Relaxed surfaces of La9Al2N8Ba (P4mm)

Miller indices refer to the conventional cell with roughly a = 3.8 Å, c = 29.5 Å. A slab's termination, or an adsorbate's site, needn't be the most stable one. Unless it was free, the lattice is the bulk crystal's, which may come from another functional.

A (110) slab with Al2BaLa9 beyond the crystal's formula (10 Al, 5 Ba, 45 La and 32 N atoms, net moment 1.8 μB), relaxed in r2SCAN:
92
Lattice="5.3326 0 0 0 29.9944 0 0 0 26.4652" pbc="T T F"
Ba 2.666 26.418 7.266
Al 2.666 2.319 7.713
La 0 0.648 7.86
La 2.666 22.217 7.913
Al 0 24.154 7.902
La 0 19.62 8.029
La 0 4.001 8.086
La 2.666 6.487 8.138
La 0 8.932 8.077
La 2.666 12.204 8.056
N 2.666 14.514 8.142
La 0 14.761 8.08
La 2.666 17.191 8.096
N 2.666 19.868 8.099
N 0 6.558 8.151
N 0 17.224 8.15
Ba 0 26.61 10.323
La 2.666 0.259 10.371
N 0 9.252 10.398
N 2.666 11.91 10.398
N 0 19.892 10.433
N 2.666 22.37 10.389
Al 2.666 24.278 10.366
N 2.666 6.511 10.467
N 0 14.559 10.451
N 2.666 17.207 10.472
N 0 4.053 10.601
La 2.666 19.832 10.619
La 0 22.414 10.646
Al 0 2.128 10.661
La 2.666 3.957 10.718
La 0 6.572 10.688
La 2.666 9.297 10.674
La 0 11.914 10.677
La 2.666 14.588 10.662
La 0 17.197 10.678
La 0 0.152 13.233
Al 2.666 2.044 13.233
La 0 4.007 13.233
N 2.666 4.012 13.233
N 0 6.58 13.233
La 2.666 6.634 13.233
La 0 9.276 13.233
N 2.666 9.259 13.233
N 0 11.91 13.233
La 2.666 11.912 13.233
La 0 14.554 13.233
N 2.666 14.608 13.233
N 0 17.245 13.233
La 2.666 17.198 13.233
La 0 19.863 13.233
N 2.666 19.979 13.233
N 0 22.399 13.233
La 2.666 22.497 13.233
Al 0 24.319 13.233
Ba 2.666 26.516 13.233
La 2.666 3.957 15.747
Al 0 2.128 15.804
La 0 6.572 15.777
La 2.666 9.297 15.792
La 0 11.914 15.788
La 2.666 14.588 15.803
La 0 17.197 15.787
La 2.666 19.832 15.846
La 0 22.414 15.819
N 0 4.053 15.864
N 2.666 6.511 15.998
N 0 14.559 16.015
N 2.666 17.207 15.993
N 0 19.892 16.032
La 2.666 0.259 16.094
N 0 9.252 16.068
N 2.666 11.91 16.067
N 2.666 22.37 16.076
Al 2.666 24.278 16.099
Ba 0 26.61 16.143
La 2.666 6.487 18.327
N 0 6.558 18.314
N 2.666 14.514 18.324
N 0 17.224 18.315
La 0 4.001 18.379
La 0 8.932 18.388
La 2.666 12.204 18.409
La 0 14.761 18.385
La 2.666 17.191 18.369
La 0 19.62 18.437
N 2.666 19.868 18.366
La 0 0.648 18.606
La 2.666 22.217 18.552
Al 0 24.154 18.564
Al 2.666 2.319 18.752
Ba 2.666 26.418 19.199

A (110) slab (8 Al, 4 Ba, 36 La and 32 N atoms, net moment 3.1 μB), relaxed in r2SCAN with the first 40 atoms held:
80
Lattice="5.3326 0 0 0 29.9944 0 0 0 23.7989" pbc="T T F"
La 2.666 0.273 10.566
Al 0 2.189 10.566
N 0 4.094 10.566
La 2.666 4.068 10.566
N 2.666 6.529 10.566
La 0 6.652 10.566
N 0 9.261 10.566
La 2.666 9.299 10.566
La 0 11.9 10.566
N 2.666 11.877 10.566
La 2.666 14.528 10.566
N 0 14.577 10.566
La 0 17.136 10.566
N 2.666 17.196 10.566
La 2.666 19.783 10.566
N 0 19.92 10.566
La 0 22.362 10.566
N 2.666 22.367 10.566
Al 2.666 24.254 10.566
Ba 0 26.567 10.566
La 0 0.273 13.233
Al 2.666 2.189 13.233
La 0 4.068 13.233
N 2.666 4.094 13.233
N 0 6.529 13.233
La 2.666 6.652 13.233
La 0 9.299 13.233
N 2.666 9.261 13.233
N 0 11.877 13.233
La 2.666 11.9 13.233
La 0 14.528 13.233
N 2.666 14.577 13.233
La 2.666 17.136 13.233
N 0 17.196 13.233
La 0 19.783 13.233
N 2.666 19.92 13.233
N 0 22.367 13.233
La 2.666 22.362 13.233
Al 0 24.254 13.233
Ba 2.666 26.567 13.233
Ba 2.666 26.389 7.507
Al 2.666 2.316 7.912
La 0 4.177 7.937
La 2.666 22.233 7.928
Al 0 24.072 7.88
La 0 0.324 7.994
N 2.666 4.224 8.043
La 2.666 6.685 7.999
La 0 9.324 8.017
La 2.666 11.892 8.017
La 0 14.545 8.016
La 2.666 17.109 8.023
La 0 19.742 8.005
N 0 22.183 8.042
N 0 6.595 8.118
N 2.666 19.851 8.114
N 2.666 9.34 8.159
N 0 11.845 8.157
N 2.666 14.59 8.158
N 0 17.084 8.156
N 0 9.34 15.64
N 2.666 11.845 15.642
N 0 14.59 15.641
N 2.666 17.084 15.643
N 2.666 6.595 15.681
N 0 19.851 15.685
La 2.666 0.324 15.805
N 0 4.224 15.756
La 0 6.685 15.8
La 2.666 9.324 15.782
La 0 11.892 15.782
La 2.666 14.545 15.782
La 0 17.109 15.776
La 2.666 19.742 15.794
N 2.666 22.183 15.756
Al 0 2.316 15.887
La 2.666 4.177 15.862
La 0 22.233 15.871
Al 2.666 24.072 15.919
Ba 0 26.389 16.292

A (110) slab with Al2Ba2La18N6 beyond the crystal's formula (8 Al, 5 Ba, 45 La and 30 N atoms, net moment 0.6 μB), relaxed in r2SCAN:
88
Lattice="5.3326 0 0 0 29.9944 0 0 0 26.4652" pbc="T T F"
Ba 2.666 26.703 7.496
Al 2.666 2.25 7.746
La 0 0.538 7.838
La 2.666 22.238 7.996
La 0 3.991 8.077
N 0 6.52 8.147
La 2.666 6.483 8.142
La 0 8.908 8.089
La 2.666 12.172 8.091
N 2.666 14.502 8.203
La 0 14.612 8.185
La 2.666 17.162 8.185
La 0 19.752 8.165
N 2.666 19.964 8.164
La 2.666 0.217 10.379
N 0 9.22 10.407
N 2.666 11.879 10.425
N 2.666 22.44 10.4
N 2.666 6.485 10.472
N 0 14.536 10.496
N 2.666 17.204 10.489
N 0 19.936 10.481
Al 2.666 24.363 10.48
Ba 0 26.666 10.462
Al 0 2.092 10.638
N 0 4.014 10.576
La 0 22.521 10.636
La 2.666 3.935 10.719
La 0 6.54 10.688
La 2.666 9.249 10.68
La 0 11.855 10.697
La 2.666 14.562 10.705
La 0 17.199 10.733
La 2.666 19.868 10.671
La 0 0.147 13.233
Al 2.666 2.017 13.233
La 0 3.969 13.233
N 2.666 3.978 13.233
N 0 6.527 13.233
La 2.666 6.593 13.233
La 0 9.234 13.233
N 2.666 9.222 13.233
N 0 11.871 13.233
La 2.666 11.868 13.233
La 0 14.535 13.233
N 2.666 14.565 13.233
N 0 17.233 13.233
La 2.666 17.196 13.233
La 0 19.912 13.233
N 2.666 19.997 13.233
N 0 22.454 13.233
La 2.666 22.504 13.233
Al 0 24.371 13.233
Ba 2.666 26.598 13.233
La 2.666 3.935 15.746
La 0 17.199 15.733
Al 0 2.092 15.827
La 0 6.54 15.777
La 2.666 9.249 15.785
La 0 11.855 15.768
La 2.666 14.562 15.76
La 2.666 19.868 15.795
La 0 22.521 15.829
N 0 4.014 15.889
N 2.666 6.485 15.993
N 2.666 11.879 16.04
N 0 14.536 15.97
N 2.666 17.204 15.976
N 0 19.936 15.984
Al 2.666 24.363 15.985
Ba 0 26.666 16.003
La 2.666 0.217 16.087
N 0 9.22 16.058
N 2.666 22.44 16.066
N 0 6.52 18.318
La 2.666 6.483 18.323
N 2.666 14.502 18.262
La 0 14.612 18.28
La 2.666 17.162 18.28
La 0 19.752 18.3
N 2.666 19.964 18.302
La 0 3.991 18.388
La 0 8.908 18.376
La 2.666 12.172 18.374
La 2.666 22.238 18.469
La 0 0.538 18.628
Al 2.666 2.25 18.72
Ba 2.666 26.703 18.969

A (110) slab with BaLa25N22 beyond the crystal's formula (4 Al, 3 Ba, 43 La and 38 N atoms, net moment 3 μB), relaxed in r2SCAN:
88
Lattice="5.3326 0 0 0 29.9944 0 0 0 26.4652" pbc="T T F"
La 0 4.133 8.037
La 2.666 6.831 8.015
La 0 9.412 8.028
La 2.666 12.006 8.021
La 0 14.601 8.017
La 2.666 17.173 8.041
La 0 19.763 7.983
N 0 6.345 8.103
N 2.666 9.129 8.136
N 0 11.775 8.141
N 2.666 14.467 8.147
N 2.666 19.811 8.127
La 2.666 22.215 8.051
N 0 17.022 8.175
N 0 22.055 8.177
Ba 0 26.799 10.136
N 0 4.074 10.448
N 2.666 6.569 10.438
N 2.666 17.144 10.442
N 2.666 22.217 10.359
N 0 9.272 10.45
N 2.666 11.902 10.457
N 0 14.544 10.485
La 0 22.416 10.481
La 2.666 0.298 10.577
Al 0 2.154 10.642
La 0 6.679 10.593
La 2.666 9.343 10.608
La 0 11.96 10.594
La 2.666 14.563 10.587
La 0 17.193 10.598
La 2.666 19.808 10.635
N 0 19.858 10.589
La 2.666 4.058 10.677
La 0 0.188 13.233
Al 2.666 2.143 13.233
La 0 4.107 13.233
N 2.666 4.091 13.233
N 0 6.563 13.233
La 2.666 6.677 13.233
La 0 9.327 13.233
N 2.666 9.259 13.233
N 0 11.852 13.233
La 2.666 11.931 13.233
La 0 14.584 13.233
N 2.666 14.634 13.233
N 0 17.132 13.233
La 2.666 17.134 13.233
La 0 19.927 13.233
N 2.666 20.09 13.233
N 0 22.491 13.233
La 2.666 22.494 13.233
Al 0 24.405 13.233
Ba 2.666 26.709 13.233
Al 0 2.154 15.823
La 2.666 4.058 15.788
La 2.666 19.808 15.83
La 2.666 0.298 15.889
La 0 6.679 15.873
La 2.666 9.343 15.857
La 0 11.96 15.871
La 2.666 14.563 15.878
La 0 17.193 15.867
N 0 19.858 15.876
N 0 4.074 16.017
N 2.666 6.569 16.028
N 0 9.272 16.015
N 2.666 11.902 16.008
N 0 14.544 15.98
N 2.666 17.144 16.023
La 0 22.416 15.984
N 2.666 22.217 16.106
Ba 0 26.799 16.329
N 2.666 9.129 18.329
N 0 11.775 18.325
N 2.666 14.467 18.319
N 0 17.022 18.29
N 2.666 19.811 18.338
N 0 22.055 18.288
La 0 4.133 18.429
N 0 6.345 18.362
La 0 9.412 18.437
La 2.666 12.006 18.444
La 0 14.601 18.449
La 2.666 17.173 18.424
La 2.666 22.215 18.414
La 2.666 6.831 18.45
La 0 19.763 18.482

A (110) slab with Al2Ba2La18N6 beyond the crystal's formula (8 Al, 5 Ba, 45 La and 30 N atoms, net moment 0.2 μB), relaxed in r2SCAN:
88
Lattice="5.3326 0 0 0 29.9944 0 0 0 26.4652" pbc="T T F"
Ba 2.666 26.701 7.496
La 0 0.5 7.844
Al 2.666 2.21 7.777
La 0 4.037 8.041
La 2.666 22.237 8.026
N 0 6.437 8.138
La 2.666 6.574 8.107
La 0 14.241 8.1
La 0 9.22 8.151
La 2.666 11.789 8.174
N 0 11.9 8.195
La 2.666 17.445 8.157
La 0 19.8 8.202
N 2.666 19.905 8.182
La 2.666 0.22 10.396
N 2.666 6.498 10.436
N 0 14.52 10.433
N 2.666 22.448 10.41
N 0 4.032 10.546
N 0 9.216 10.456
N 2.666 11.869 10.487
N 2.666 17.194 10.455
N 0 19.945 10.521
Al 2.666 24.373 10.481
Ba 0 26.664 10.455
Al 0 2.113 10.621
La 0 6.569 10.634
La 0 22.522 10.642
La 2.666 3.953 10.706
La 2.666 9.221 10.712
La 0 11.841 10.696
La 2.666 14.547 10.704
La 0 17.164 10.705
La 2.666 19.889 10.72
La 0 0.182 13.233
Al 2.666 2.044 13.233
La 0 3.993 13.233
N 2.666 4.003 13.233
N 0 6.522 13.233
La 2.666 6.582 13.233
La 0 9.22 13.233
N 2.666 9.202 13.233
N 0 11.868 13.233
La 2.666 11.88 13.233
La 0 14.54 13.233
N 2.666 14.553 13.233
N 0 17.221 13.233
La 2.666 17.175 13.233
La 0 19.9 13.233
N 2.666 19.999 13.233
N 0 22.466 13.233
La 2.666 22.526 13.233
Al 0 24.384 13.233
Ba 2.666 26.616 13.233
La 2.666 19.889 15.745
Al 0 2.113 15.844
La 2.666 3.953 15.759
La 0 6.569 15.831
La 2.666 9.221 15.753
La 0 11.841 15.769
La 2.666 14.547 15.761
La 0 17.164 15.76
La 0 22.522 15.823
N 0 4.032 15.919
N 0 19.945 15.944
N 2.666 6.498 16.029
N 0 9.216 16.009
N 2.666 11.869 15.978
N 0 14.52 16.033
N 2.666 17.194 16.01
Al 2.666 24.373 15.984
Ba 0 26.664 16.01
La 2.666 0.22 16.069
N 2.666 22.448 16.055
N 0 6.437 18.327
La 0 9.22 18.314
La 2.666 11.789 18.291
N 0 11.9 18.27
La 2.666 17.445 18.308
La 0 19.8 18.263
N 2.666 19.905 18.283
La 0 4.037 18.424
La 2.666 6.574 18.359
La 0 14.241 18.366
La 2.666 22.237 18.439
La 0 0.5 18.621
Al 2.666 2.21 18.688
Ba 2.666 26.701 18.969
